Relaxed structures from a DFT study of an adatom of F on free-standing monolayer GaSe

They can include metastable forms and reference structures, such as a clean host or a free molecule. Learned potentials proposed many of the starting structures, and made any amorphous part.

A slab (FGa72Se72, charge -1), relaxed in r2SCAN+rVV10:
145
Lattice="22.5035 0 0 -11.2517 19.4886 0 0 0 21" pbc="T T F"
Se 0.001 2.101 7.126
Se 3.735 2.156 7.102
Se 7.493 2.167 7.07
Se 11.252 2.166 7.065
Se 15.011 2.168 7.068
Se 18.769 2.157 7.1
Se -1.876 5.404 7.086
Se 1.877 5.404 7.086
Se 5.624 5.406 7.069
Se 9.376 5.413 7.064
Se 13.128 5.414 7.063
Se 16.88 5.406 7.068
Se -3.75 8.662 7.057
Se 0 8.66 7.061
Se 3.751 8.661 7.057
Se 7.502 8.662 7.065
Se 11.252 8.663 7.064
Se 15.002 8.662 7.065
Se -5.626 11.911 7.058
Se -1.876 11.91 7.061
Se 1.876 11.909 7.06
Se 5.626 11.911 7.057
Se 9.383 11.916 7.069
Se 13.122 11.917 7.07
Se -7.509 15.163 7.088
Se -3.752 15.159 7.063
Se 0 15.159 7.061
Se 3.752 15.159 7.061
Se 7.51 15.162 7.085
Se 11.253 15.177 7.103
Se -9.434 18.439 7.134
Se -5.634 18.411 7.087
Se -1.876 18.406 7.058
Se 1.876 18.406 7.057
Se 5.634 18.411 7.086
Se 9.433 18.439 7.127
Ga 15.006 -0.002 8.222
Ga -1.819 3.215 8.236
Ga 1.82 3.215 8.237
Ga 5.606 3.237 8.237
Ga 9.37 3.245 8.222
Ga 13.134 3.245 8.221
Ga 16.898 3.237 8.235
Ga -3.746 6.495 8.223
Ga 0.001 6.49 8.228
Ga 3.747 6.494 8.223
Ga 7.496 6.493 8.222
Ga 11.252 6.497 8.221
Ga 15.009 6.493 8.222
Ga -5.622 9.747 8.217
Ga -1.874 9.741 8.218
Ga 1.875 9.741 8.218
Ga 5.622 9.747 8.217
Ga 9.377 9.752 8.222
Ga 13.127 9.752 8.222
Ga -7.501 12.997 8.224
Ga -3.753 12.995 8.219
Ga 0 12.993 8.217
Ga 3.753 12.995 8.218
Ga 7.502 12.997 8.223
Ga 11.252 13.016 8.237
Ga -5.631 16.244 8.23
Ga -1.878 16.242 8.219
Ga 1.879 16.242 8.218
Ga 5.631 16.243 8.228
Ga -9.377 16.305 8.239
Ga 9.377 16.306 8.236
Ga -7.556 19.457 8.238
Ga -3.754 19.486 8.224
Ga 0 19.484 8.217
Ga 7.557 19.458 8.236
Ga 22.499 0.004 8.819
Ga -5.621 9.747 10.648
Ga 5.622 9.747 10.648
Ga 0 12.993 10.648
Ga 3.752 12.994 10.65
Ga 0.001 19.484 10.648
Ga 3.742 0.004 10.671
Ga 7.511 -0.002 10.652
Ga 14.994 -0.001 10.65
Ga 18.765 0.003 10.669
Ga 1.874 3.237 10.671
Ga 5.617 3.244 10.668
Ga 9.373 3.247 10.653
Ga 13.132 3.246 10.653
Ga 16.887 3.243 10.666
Ga 20.631 3.236 10.669
Ga -3.753 6.505 10.651
Ga 0 6.496 10.658
Ga 3.755 6.506 10.651
Ga 7.498 6.494 10.653
Ga 11.252 6.496 10.652
Ga 15.007 6.494 10.653
Ga -1.874 9.743 10.65
Ga 1.875 9.743 10.65
Ga 9.377 9.749 10.653
Ga 13.127 9.749 10.654
Ga -7.495 12.986 10.652
Ga -3.751 12.994 10.651
Ga 7.495 12.986 10.651
Ga 11.252 13.003 10.668
Ga -5.625 16.241 10.661
Ga -1.876 16.241 10.651
Ga 1.877 16.241 10.65
Ga 5.626 16.24 10.658
Ga 9.385 16.248 10.67
Ga 13.12 16.247 10.672
Se 3.753 2.167 11.843
Se 7.506 2.165 11.817
Se 11.253 2.164 11.806
Se 14.999 2.164 11.817
Se 18.752 2.166 11.841
Se -1.89 5.435 11.81
Se 1.891 5.435 11.81
Se 5.627 5.418 11.818
Se 9.378 5.414 11.811
Se 13.127 5.414 11.81
Se 16.877 5.418 11.817
Se -3.752 8.67 11.813
Se 0 8.669 11.813
Se 3.753 8.67 11.813
Se 7.5 8.663 11.807
Se 11.252 8.661 11.811
Se 15.004 8.663 11.807
Se -5.619 11.904 11.813
Se -1.873 11.911 11.806
Se 1.874 11.911 11.806
Se 5.62 11.904 11.812
Se 9.373 11.907 11.818
Se 13.13 11.907 11.818
Se -7.489 15.133 11.813
Se 7.49 15.134 11.81
Se -3.743 15.154 11.814
Se 0.001 15.156 11.806
Se 3.744 15.154 11.813
Se 11.251 15.156 11.843
Se -5.598 18.409 11.813
Se -1.866 18.404 11.813
Se 1.868 18.404 11.813
Se 5.6 18.408 11.809
Se 0.001 2.415 12.023
Se -9.16 18.283 12.022
Se 9.161 18.282 12.023
Ga 0.001 0 12.146
F 22.501 -0.001 13.943

A slab (FGa72Se72, charge -1), relaxed in HSE06:
145
Lattice="22.6561 0 0 -11.328 19.6207 0 0 0 21" pbc="T T F"
Se 3.759 2.17 7.321
Se 7.541 2.18 7.287
Se 11.328 2.181 7.271
Se 15.115 2.18 7.287
Se 18.898 2.17 7.321
Se -1.882 5.438 7.299
Se 1.882 5.438 7.299
Se 5.659 5.441 7.287
Se 9.438 5.449 7.272
Se 13.218 5.449 7.272
Se 16.997 5.441 7.287
Se -3.774 8.719 7.269
Se 0 8.712 7.285
Se 3.774 8.719 7.269
Se 7.553 8.719 7.271
Se 11.328 8.722 7.272
Se 15.103 8.72 7.271
Se -5.665 11.993 7.269
Se -1.888 11.99 7.272
Se 1.888 11.99 7.272
Se 5.665 11.992 7.269
Se 9.446 12 7.287
Se 13.211 12 7.287
Se -7.559 15.271 7.299
Se -3.783 15.264 7.285
Se 0 15.261 7.272
Se 3.783 15.264 7.285
Se 7.559 15.271 7.299
Se 11.328 15.281 7.321
Se -5.677 18.531 7.299
Se -1.89 18.53 7.269
Se 1.89 18.53 7.269
Se 5.677 18.531 7.299
Se 0 2.075 7.517
Se -9.53 18.583 7.516
Se 9.53 18.583 7.516
Ga 9.435 3.267 8.426
Ga 13.221 3.267 8.426
Ga -3.769 6.538 8.432
Ga 3.769 6.538 8.432
Ga 7.547 6.537 8.426
Ga 11.328 6.54 8.422
Ga 15.109 6.537 8.426
Ga -5.662 9.811 8.419
Ga -1.889 9.808 8.426
Ga 1.889 9.808 8.426
Ga 5.662 9.811 8.419
Ga 9.44 9.816 8.426
Ga 13.216 9.816 8.426
Ga -7.55 13.087 8.433
Ga -3.778 13.08 8.426
Ga 0 13.08 8.422
Ga 3.778 13.08 8.426
Ga 7.55 13.087 8.433
Ga -1.889 16.353 8.426
Ga 1.889 16.353 8.426
Ga -3.781 19.616 8.433
Ga 0 19.619 8.419
Ga 3.781 19.616 8.433
Ga -1.88 3.268 8.497
Ga 1.88 3.268 8.497
Ga 5.644 3.258 8.452
Ga 17.012 3.258 8.452
Ga 0 6.53 8.451
Ga 11.328 13.104 8.452
Ga -9.437 16.358 8.497
Ga -5.673 16.356 8.452
Ga 5.673 16.356 8.452
Ga 9.437 16.358 8.497
Ga -7.557 19.614 8.497
Ga 7.557 19.614 8.497
Ga 0 -0.001 9.107
Ga -1.902 3.312 10.943
Ga 1.902 3.312 10.943
Ga 5.647 3.26 10.91
Ga 9.438 3.269 10.881
Ga 13.219 3.269 10.881
Ga 17.009 3.26 10.91
Ga 0 6.545 10.911
Ga 7.55 6.538 10.881
Ga 11.328 6.54 10.878
Ga 15.106 6.538 10.881
Ga -3.78 6.56 10.887
Ga 3.78 6.56 10.887
Ga -5.662 9.811 10.874
Ga -1.89 9.814 10.882
Ga 1.89 9.814 10.882
Ga 5.662 9.811 10.874
Ga 9.44 9.813 10.881
Ga 13.216 9.813 10.881
Ga -7.536 13.067 10.887
Ga -3.774 13.077 10.882
Ga 0 13.08 10.878
Ga 3.774 13.077 10.882
Ga 7.537 13.067 10.887
Ga 11.328 13.1 10.91
Ga -9.411 16.317 10.942
Ga -5.659 16.348 10.911
Ga 5.66 16.348 10.911
Ga 9.411 16.317 10.942
Ga -1.884 16.35 10.882
Ga 1.884 16.35 10.882
Ga -7.508 19.612 10.943
Ga -3.757 19.614 10.887
Ga 0 19.618 10.874
Ga 3.757 19.614 10.887
Ga 7.508 19.612 10.942
Ga 0 0 11.892
Se 7.562 2.179 12.039
Se 11.328 2.179 12.028
Se 15.094 2.179 12.039
Se 5.668 5.459 12.039
Se 9.442 5.451 12.031
Se 13.214 5.451 12.031
Se 16.988 5.459 12.039
Se -3.783 8.738 12.036
Se 0 8.741 12.038
Se 3.783 8.738 12.037
Se 7.551 8.721 12.028
Se 11.328 8.718 12.031
Se 15.105 8.721 12.028
Se -5.652 11.975 12.037
Se -1.884 11.992 12.032
Se 1.884 11.992 12.032
Se 5.652 11.975 12.037
Se 9.434 11.983 12.039
Se 13.222 11.983 12.039
Se -3.758 15.25 12.038
Se 0 15.256 12.032
Se 3.758 15.25 12.038
Se -1.869 18.528 12.037
Se 1.869 18.528 12.037
Se 3.785 2.185 12.097
Se 18.871 2.185 12.097
Se -1.915 5.514 12.072
Se 1.915 5.514 12.072
Se -7.51 15.205 12.072
Se 7.51 15.205 12.072
Se 11.328 15.25 12.097
Se -5.595 18.522 12.072
Se 5.595 18.522 12.072
Se 0 2.464 12.198
Se -9.195 18.389 12.198
Se 9.195 18.389 12.198
F 0 0 13.731

A slab (FGa72Se72, charge -1), relaxed in HSE06:
145
Lattice="22.6561 0 0 -11.328 19.6207 0 0 0 21" pbc="T T F"
Se 0 2.14 7.001
Se 3.761 2.172 7.027
Se 7.546 2.181 6.998
Se 11.328 2.18 6.997
Se 15.11 2.181 6.997
Se 18.895 2.172 7.026
Se -1.89 5.445 7.017
Se 1.89 5.445 7.018
Se 5.662 5.445 6.998
Se 13.217 5.45 6.995
Se 16.994 5.445 6.998
Se 9.439 5.45 6.996
Se -3.776 8.721 6.991
Se 0 8.721 6.993
Se 3.775 8.721 6.991
Se 7.552 8.721 6.997
Se 11.328 8.721 6.996
Se 15.104 8.721 6.997
Se -5.663 11.99 6.991
Se -1.888 11.99 6.995
Se 1.888 11.99 6.995
Se 5.663 11.99 6.991
Se 9.444 11.995 6.998
Se 13.212 11.995 6.998
Se -7.557 15.261 7.016
Se -3.775 15.26 6.992
Se 0 15.261 6.995
Se 3.775 15.26 6.992
Se 7.557 15.261 7.016
Se 11.328 15.277 7.026
Se -9.473 18.55 6.997
Se -5.667 18.535 7.016
Se -1.888 18.53 6.991
Se 1.887 18.53 6.991
Se 5.667 18.535 7.016
Se 9.473 18.55 6.997
Ga 7.549 -0.002 8.148
Ga 15.107 -0.002 8.148
Ga -1.822 3.232 8.142
Ga 1.821 3.232 8.143
Ga 9.434 3.267 8.146
Ga 13.222 3.267 8.146
Ga -3.773 6.538 8.148
Ga 3.772 6.539 8.149
Ga 7.546 6.537 8.147
Ga 11.328 6.54 8.146
Ga 15.11 6.536 8.146
Ga -5.66 9.813 8.144
Ga -1.887 9.807 8.145
Ga 1.887 9.807 8.145
Ga 5.659 9.813 8.144
Ga 9.44 9.818 8.147
Ga 13.216 9.818 8.146
Ga -7.552 13.084 8.148
Ga -3.778 13.083 8.145
Ga 0 13.08 8.145
Ga 3.778 13.083 8.145
Ga 7.552 13.084 8.148
Ga -9.44 16.427 8.14
Ga -5.666 16.352 8.149
Ga -1.891 16.351 8.144
Ga 1.891 16.351 8.145
Ga 9.439 16.427 8.14
Ga -7.618 19.582 8.14
Ga 0 19.616 8.144
Ga 7.618 19.582 8.14
Ga 5.645 3.259 8.154
Ga 17.011 3.259 8.154
Ga 0 6.537 8.151
Ga 11.328 13.103 8.153
Ga 5.666 16.352 8.15
Ga -11.328 19.619 8.697
Ga 3.751 0.004 10.604
Ga 7.557 -0.001 10.6
Ga 15.099 -0.002 10.6
Ga 18.905 0.003 10.604
Ga 1.878 3.247 10.606
Ga 20.778 3.246 10.605
Ga 5.659 3.267 10.608
Ga 9.436 3.268 10.602
Ga 13.22 3.268 10.602
Ga 16.997 3.267 10.608
Ga -3.777 6.545 10.6
Ga 0 6.539 10.605
Ga 3.777 6.545 10.601
Ga 7.548 6.538 10.603
Ga 11.328 6.54 10.601
Ga 15.108 6.538 10.602
Ga -5.66 9.813 10.6
Ga -1.887 9.808 10.602
Ga 1.887 9.808 10.602
Ga 5.659 9.813 10.6
Ga 9.44 9.815 10.603
Ga 13.216 9.815 10.602
Ga -7.548 13.077 10.6
Ga -3.777 13.082 10.602
Ga 0 13.081 10.6
Ga 3.777 13.083 10.602
Ga 7.548 13.077 10.6
Ga 11.328 13.087 10.608
Ga -5.665 16.351 10.604
Ga -1.89 16.351 10.602
Ga 1.89 16.351 10.602
Ga 5.665 16.351 10.604
Ga 9.455 16.371 10.604
Ga 13.201 16.371 10.603
Ga 0 19.616 10.6
Se 11.328 2.179 11.75
Se -1.9 5.461 11.745
Se 1.899 5.461 11.746
Se -7.549 15.246 11.744
Se 7.549 15.246 11.745
Se -5.65 18.535 11.744
Se 5.65 18.535 11.745
Se 3.777 2.18 11.767
Se 7.555 2.18 11.759
Se 15.101 2.18 11.758
Se 18.879 2.18 11.767
Se 5.665 5.453 11.759
Se 9.441 5.451 11.753
Se 13.215 5.451 11.753
Se 16.991 5.453 11.759
Se -3.777 8.726 11.756
Se 0 8.726 11.758
Se 3.777 8.726 11.757
Se 7.551 8.721 11.75
Se 11.328 8.72 11.753
Se 15.105 8.721 11.75
Se -5.66 11.987 11.756
Se -1.887 11.991 11.751
Se 1.887 11.991 11.751
Se 5.66 11.987 11.756
Se 9.439 11.989 11.759
Se 13.217 11.989 11.759
Se -3.772 15.258 11.757
Se 0 15.26 11.751
Se 3.771 15.258 11.757
Se 11.328 15.26 11.766
Se -1.883 18.529 11.756
Se 1.883 18.529 11.756
Se 0 2.415 11.975
Se -9.238 18.414 11.971
Se 9.237 18.414 11.972
Ga -0.001 0 12.223
F 0 0 14.009

A slab (FGa72Se72, charge -2, net moment 1 μB), relaxed in r2SCAN+rVV10:
145
Lattice="22.5035 0 0 -11.2517 19.4886 0 0 0 21" pbc="T T F"
Se 0.002 2.113 7.009
Se 3.735 2.157 7.02
Se 7.495 2.169 6.985
Se 11.254 2.168 6.982
Se 15.013 2.169 6.984
Se 18.773 2.157 7.021
Se -1.876 5.405 7.01
Se 1.88 5.405 7.01
Se 5.625 5.407 6.985
Se 9.378 5.415 6.984
Se 13.13 5.415 6.984
Se 16.883 5.406 6.985
Se -3.748 8.662 6.979
Se 0.002 8.661 6.981
Se 3.753 8.662 6.979
Se 7.504 8.663 6.983
Se 11.254 8.664 6.984
Se 15.004 8.663 6.982
Se -5.624 11.912 6.979
Se -1.874 11.911 6.982
Se 1.878 11.911 6.982
Se 5.628 11.911 6.979
Se 9.385 11.918 6.985
Se 13.123 11.918 6.984
Se -7.509 15.162 7.009
Se -3.751 15.161 6.98
Se 0.002 15.16 6.982
Se 3.755 15.16 6.981
Se 7.513 15.161 7.009
Se 11.254 15.18 7.02
Se -9.421 18.435 7.009
Se -5.631 18.415 7.009
Se -1.874 18.408 6.979
Se 1.878 18.408 6.979
Se 5.635 18.415 7.009
Se 9.424 18.434 7.005
Ga 7.5 0.002 8.148
Ga 15.007 0.002 8.148
Ga -1.807 3.209 8.149
Ga 1.811 3.209 8.149
Ga 5.607 3.238 8.149
Ga 9.371 3.245 8.139
Ga 13.137 3.245 8.138
Ga 16.9 3.238 8.148
Ga -3.747 6.495 8.148
Ga 0.002 6.491 8.146
Ga 3.752 6.495 8.149
Ga 7.495 6.493 8.139
Ga 11.254 6.498 8.146
Ga 15.012 6.493 8.139
Ga -5.621 9.748 8.138
Ga -1.872 9.742 8.137
Ga 1.877 9.742 8.138
Ga 5.625 9.748 8.138
Ga 9.379 9.755 8.139
Ga 13.129 9.755 8.139
Ga -7.501 12.996 8.148
Ga -3.751 12.997 8.137
Ga 0.002 12.994 8.142
Ga 3.756 12.997 8.137
Ga 7.505 12.996 8.148
Ga 11.254 13.018 8.148
Ga -5.63 16.246 8.145
Ga -1.877 16.243 8.137
Ga 1.881 16.243 8.137
Ga 5.634 16.246 8.146
Ga -9.376 16.32 8.148
Ga 9.38 16.32 8.147
Ga -7.567 19.453 8.149
Ga 0.002 19.486 8.138
Ga 7.572 19.452 8.148
Ga -0.001 0 8.71
Ga 7.51 -0.001 10.578
Ga 14.998 0 10.578
Ga -1.855 3.229 10.586
Ga 1.86 3.229 10.587
Ga 5.624 3.247 10.58
Ga 16.884 3.247 10.58
Ga 9.37 3.25 10.571
Ga 13.138 3.25 10.571
Ga -3.75 6.505 10.579
Ga 0.002 6.489 10.577
Ga 3.754 6.505 10.579
Ga 7.5 6.49 10.572
Ga 11.254 6.498 10.58
Ga 15.009 6.49 10.571
Ga -1.876 9.744 10.571
Ga 1.88 9.744 10.572
Ga -5.615 9.751 10.57
Ga 5.62 9.751 10.571
Ga 9.383 9.753 10.572
Ga 13.125 9.753 10.571
Ga -7.494 12.989 10.578
Ga -3.751 12.992 10.571
Ga 0.002 12.994 10.576
Ga 3.755 12.993 10.571
Ga 7.498 12.989 10.579
Ga 11.254 12.999 10.58
Ga -5.631 16.246 10.576
Ga -1.873 16.245 10.571
Ga 1.878 16.245 10.571
Ga 5.635 16.246 10.576
Ga -9.383 16.268 10.586
Ga 9.388 16.269 10.586
Ga -7.526 19.485 10.587
Ga 0.002 19.48 10.57
Ga 7.531 19.484 10.586
Se 3.753 2.167 11.747
Se 7.506 2.168 11.738
Se 11.254 2.166 11.72
Se 15.002 2.168 11.738
Se 18.755 2.167 11.746
Se -1.885 5.428 11.728
Se 1.89 5.428 11.728
Se 5.63 5.417 11.739
Se 9.379 5.415 11.734
Se 13.13 5.415 11.734
Se 16.878 5.417 11.738
Se -3.75 8.671 11.737
Se 0.002 8.668 11.729
Se 3.755 8.671 11.737
Se 7.503 8.664 11.721
Se 11.254 8.664 11.734
Se 15.005 8.664 11.72
Se -5.618 11.906 11.737
Se -1.874 11.911 11.729
Se 1.879 11.911 11.729
Se 5.622 11.906 11.737
Se 9.378 11.908 11.738
Se 13.13 11.909 11.738
Se -7.494 15.142 11.728
Se 7.498 15.143 11.727
Se -3.745 15.157 11.728
Se 0.002 15.161 11.728
Se 3.749 15.157 11.729
Se 11.253 15.16 11.746
Se -5.606 18.411 11.728
Se -1.865 18.405 11.737
Se 1.87 18.405 11.737
Se 5.611 18.412 11.727
Se 0.002 2.415 11.964
Se -9.159 18.283 11.965
Se 9.164 18.283 11.966
Ga 0.002 0.001 12.224
F 0.005 0.002 14.021

A slab (FGa72Se72, charge -2, net moment 1 μB), relaxed in r2SCAN+rVV10:
145
Lattice="22.5035 0 0 -11.2517 19.4886 0 0 0 21" pbc="T T F"
Se -0.003 2.107 7.035
Se 3.728 2.159 7.032
Se 7.49 2.17 6.992
Se 11.251 2.168 6.988
Se 15.011 2.17 6.994
Se 18.77 2.159 7.033
Se -1.879 5.405 7.023
Se 1.876 5.404 7.022
Se 5.621 5.406 6.995
Se 9.374 5.415 6.991
Se 13.127 5.415 6.991
Se 16.88 5.407 6.995
Se -3.751 8.662 6.987
Se -0.001 8.66 6.99
Se 3.749 8.662 6.988
Se 7.5 8.663 6.989
Se 11.25 8.664 6.99
Se 15.001 8.663 6.989
Se -5.627 11.911 6.985
Se -1.877 11.91 6.989
Se 1.876 11.91 6.989
Se 5.625 11.912 6.986
Se 9.382 11.919 6.993
Se 13.118 11.919 6.991
Se -7.513 15.162 7.014
Se -3.754 15.161 6.986
Se 0 15.161 6.987
Se 3.753 15.162 6.988
Se 7.511 15.165 7.017
Se 11.249 15.183 7.027
Se -9.422 18.434 7.019
Se -5.634 18.416 7.014
Se -1.876 18.408 6.984
Se 1.876 18.408 6.985
Se 5.634 18.417 7.019
Se 9.425 18.439 7.027
Ga 11.251 -0.002 8.143
Ga 9.367 3.245 8.145
Ga 13.133 3.245 8.146
Ga 7.492 6.494 8.146
Ga 15.009 6.494 8.147
Ga -5.624 9.747 8.144
Ga -1.875 9.742 8.146
Ga 1.873 9.742 8.146
Ga 5.622 9.748 8.145
Ga 9.375 9.755 8.145
Ga 13.126 9.755 8.144
Ga -3.754 12.996 8.142
Ga -0.001 12.994 8.148
Ga 3.753 12.997 8.144
Ga -1.88 16.243 8.142
Ga 1.878 16.244 8.143
Ga 7.497 0.002 8.154
Ga 15.005 0.003 8.157
Ga -1.813 3.215 8.165
Ga 1.807 3.212 8.166
Ga 5.603 3.237 8.158
Ga 16.896 3.239 8.16
Ga -3.751 6.496 8.16
Ga 0 6.491 8.159
Ga 3.748 6.495 8.159
Ga 11.25 6.498 8.152
Ga -7.505 12.997 8.153
Ga 7.502 12.998 8.155
Ga 11.25 13.021 8.156
Ga -5.634 16.246 8.15
Ga 5.632 16.247 8.155
Ga -9.379 16.318 8.156
Ga 9.377 16.32 8.16
Ga -7.568 19.454 8.156
Ga 7.567 19.456 8.161
Ga -11.248 19.486 8.732
Ga 7.506 -0.001 10.585
Ga 14.995 0 10.588
Ga 18.779 -0.002 10.599
Ga -1.859 3.233 10.602
Ga 1.858 3.232 10.603
Ga 5.62 3.247 10.59
Ga 16.881 3.248 10.592
Ga 9.367 3.251 10.578
Ga 13.134 3.25 10.579
Ga -3.755 6.507 10.591
Ga 0 6.492 10.59
Ga 3.752 6.506 10.589
Ga 7.497 6.49 10.579
Ga 11.25 6.498 10.586
Ga 15.005 6.491 10.58
Ga -1.879 9.745 10.58
Ga 1.877 9.746 10.58
Ga -5.619 9.751 10.577
Ga 5.617 9.752 10.578
Ga 9.38 9.754 10.578
Ga 13.121 9.754 10.577
Ga -7.497 12.99 10.584
Ga -3.754 12.992 10.576
Ga -0.001 12.994 10.582
Ga 3.753 12.993 10.578
Ga 7.495 12.99 10.586
Ga 11.25 13.002 10.587
Ga -5.635 16.247 10.581
Ga -1.876 16.245 10.576
Ga 1.874 16.246 10.577
Ga 5.633 16.248 10.586
Ga -9.387 16.269 10.595
Ga 9.385 16.268 10.598
Ga -7.53 19.485 10.596
Ga -0.001 19.48 10.576
Se 7.504 2.167 11.745
Se 11.25 2.166 11.727
Se 14.997 2.169 11.747
Se -1.889 5.432 11.743
Se 1.888 5.432 11.743
Se 5.628 5.417 11.747
Se 9.375 5.415 11.741
Se 13.125 5.415 11.741
Se 16.872 5.418 11.749
Se -3.755 8.674 11.746
Se 0 8.671 11.739
Se 3.752 8.673 11.745
Se 7.5 8.664 11.727
Se 11.25 8.664 11.74
Se 15.001 8.665 11.727
Se -5.622 11.907 11.742
Se -1.878 11.912 11.736
Se 1.876 11.912 11.737
Se 5.619 11.906 11.744
Se 9.375 11.909 11.744
Se 13.126 11.909 11.743
Se -7.496 15.142 11.734
Se 7.494 15.142 11.737
Se -3.748 15.158 11.732
Se -0.001 15.162 11.735
Se 3.746 15.158 11.736
Se -5.608 18.411 11.734
Se -1.868 18.405 11.742
Se 1.866 18.405 11.744
Se 5.607 18.412 11.739
Se 3.752 2.166 11.76
Se 18.75 2.168 11.761
Se 11.251 15.159 11.759
Se 0 2.418 11.978
Se -9.158 18.281 11.976
Se 9.159 18.284 11.975
Ga 0.002 0 12.218
F 0.001 0 14.016

A slab (FGa72Se72, charge -2, net moment 1 μB), relaxed in r2SCAN+rVV10:
145
Lattice="22.5035 0 0 -11.2517 19.4886 0 0 0 21" pbc="T T F"
Se 0 2.114 7.012
Se 3.733 2.155 7.023
Se 7.492 2.168 6.988
Se 11.252 2.166 6.986
Se 15.011 2.168 6.988
Se 18.77 2.156 7.023
Se -1.879 5.404 7.012
Se 1.879 5.405 7.012
Se 5.624 5.405 6.988
Se 9.376 5.413 6.988
Se 13.128 5.413 6.988
Se 16.88 5.405 6.988
Se -3.751 8.662 6.982
Se 0 8.66 6.984
Se 3.751 8.662 6.983
Se 7.502 8.662 6.986
Se 11.252 8.663 6.988
Se 15.002 8.662 6.986
Se -5.626 11.91 6.982
Se -1.876 11.91 6.986
Se 1.876 11.91 6.986
Se 5.626 11.91 6.983
Se 9.383 11.916 6.988
Se 13.121 11.916 6.988
Se -7.511 15.159 7.011
Se -3.752 15.159 6.984
Se 0 15.159 6.986
Se 3.753 15.159 6.985
Se 7.511 15.16 7.012
Se 11.251 15.178 7.022
Se -9.422 18.432 7.014
Se -5.631 18.414 7.012
Se -1.875 18.406 6.983
Se 1.876 18.406 6.983
Se 5.633 18.414 7.012
Se 9.424 18.434 7.017
Ga 9.368 3.244 8.143
Ga 13.135 3.244 8.143
Ga 0 6.489 8.148
Ga 7.493 6.492 8.143
Ga 11.252 6.497 8.15
Ga 15.01 6.492 8.142
Ga -5.623 9.746 8.141
Ga -1.874 9.741 8.141
Ga 1.875 9.741 8.141
Ga 5.623 9.747 8.142
Ga 9.376 9.754 8.142
Ga 13.127 9.754 8.142
Ga -3.753 12.995 8.141
Ga 0 12.993 8.146
Ga 3.754 12.995 8.141
Ga -5.633 16.245 8.148
Ga -1.879 16.242 8.141
Ga 1.879 16.242 8.141
Ga 5.633 16.245 8.148
Ga 0 19.485 8.142
Ga 7.499 0.001 8.152
Ga 15.006 0.001 8.152
Ga -1.81 3.209 8.15
Ga 1.81 3.209 8.15
Ga 5.605 3.236 8.152
Ga 16.898 3.237 8.152
Ga -3.75 6.494 8.152
Ga 3.75 6.494 8.152
Ga -7.503 12.995 8.152
Ga 7.503 12.996 8.152
Ga 11.252 13.017 8.152
Ga -9.378 16.316 8.15
Ga 9.378 16.317 8.152
Ga -7.567 19.452 8.15
Ga 7.568 19.453 8.152
Ga 0.004 0.004 8.714
Ga 7.508 -0.002 10.583
Ga 14.996 -0.002 10.583
Ga -1.859 3.229 10.588
Ga 1.858 3.228 10.588
Ga 5.621 3.246 10.583
Ga 9.368 3.249 10.575
Ga 13.135 3.249 10.575
Ga 16.881 3.246 10.583
Ga -3.752 6.504 10.583
Ga 0 6.488 10.579
Ga 3.752 6.504 10.583
Ga 7.497 6.489 10.575
Ga 11.252 6.497 10.584
Ga 15.006 6.489 10.575
Ga -5.617 9.749 10.574
Ga -1.878 9.743 10.574
Ga 1.878 9.743 10.575
Ga 5.617 9.749 10.574
Ga 9.381 9.752 10.575
Ga 13.122 9.752 10.575
Ga -7.496 12.987 10.582
Ga -3.753 12.991 10.574
Ga 0 12.993 10.58
Ga 3.753 12.991 10.575
Ga 7.496 12.988 10.583
Ga 11.252 12.997 10.583
Ga -5.633 16.245 10.579
Ga -1.875 16.244 10.575
Ga 1.875 16.244 10.575
Ga 5.633 16.245 10.579
Ga -9.384 16.264 10.587
Ga 9.386 16.265 10.589
Ga -7.525 19.484 10.587
Ga 0 19.479 10.574
Ga 7.526 19.486 10.589
Se 3.75 2.166 11.75
Se 7.504 2.167 11.742
Se 11.252 2.165 11.724
Se 14.999 2.167 11.742
Se 18.752 2.167 11.75
Se -1.887 5.427 11.73
Se 1.887 5.427 11.731
Se 5.628 5.416 11.742
Se 9.376 5.414 11.738
Se 13.128 5.414 11.737
Se 16.875 5.416 11.742
Se -3.752 8.67 11.74
Se 0 8.666 11.731
Se 3.752 8.67 11.741
Se 7.5 8.662 11.724
Se 11.252 8.663 11.737
Se 15.003 8.662 11.724
Se -5.62 11.904 11.74
Se -1.877 11.909 11.732
Se 1.877 11.909 11.733
Se 5.62 11.904 11.741
Se 9.376 11.907 11.742
Se 13.128 11.907 11.741
Se -7.495 15.141 11.731
Se 7.496 15.142 11.731
Se -3.747 15.156 11.731
Se 0 15.16 11.733
Se 3.747 15.156 11.732
Se 11.253 15.157 11.75
Se -5.608 18.41 11.731
Se -1.867 18.404 11.741
Se 1.867 18.404 11.741
Se 5.609 18.41 11.731
Se 0 2.413 11.962
Se -9.162 18.282 11.96
Se 9.163 18.284 11.962
Ga 0.002 0.001 12.221
F 0.006 0.002 14.018
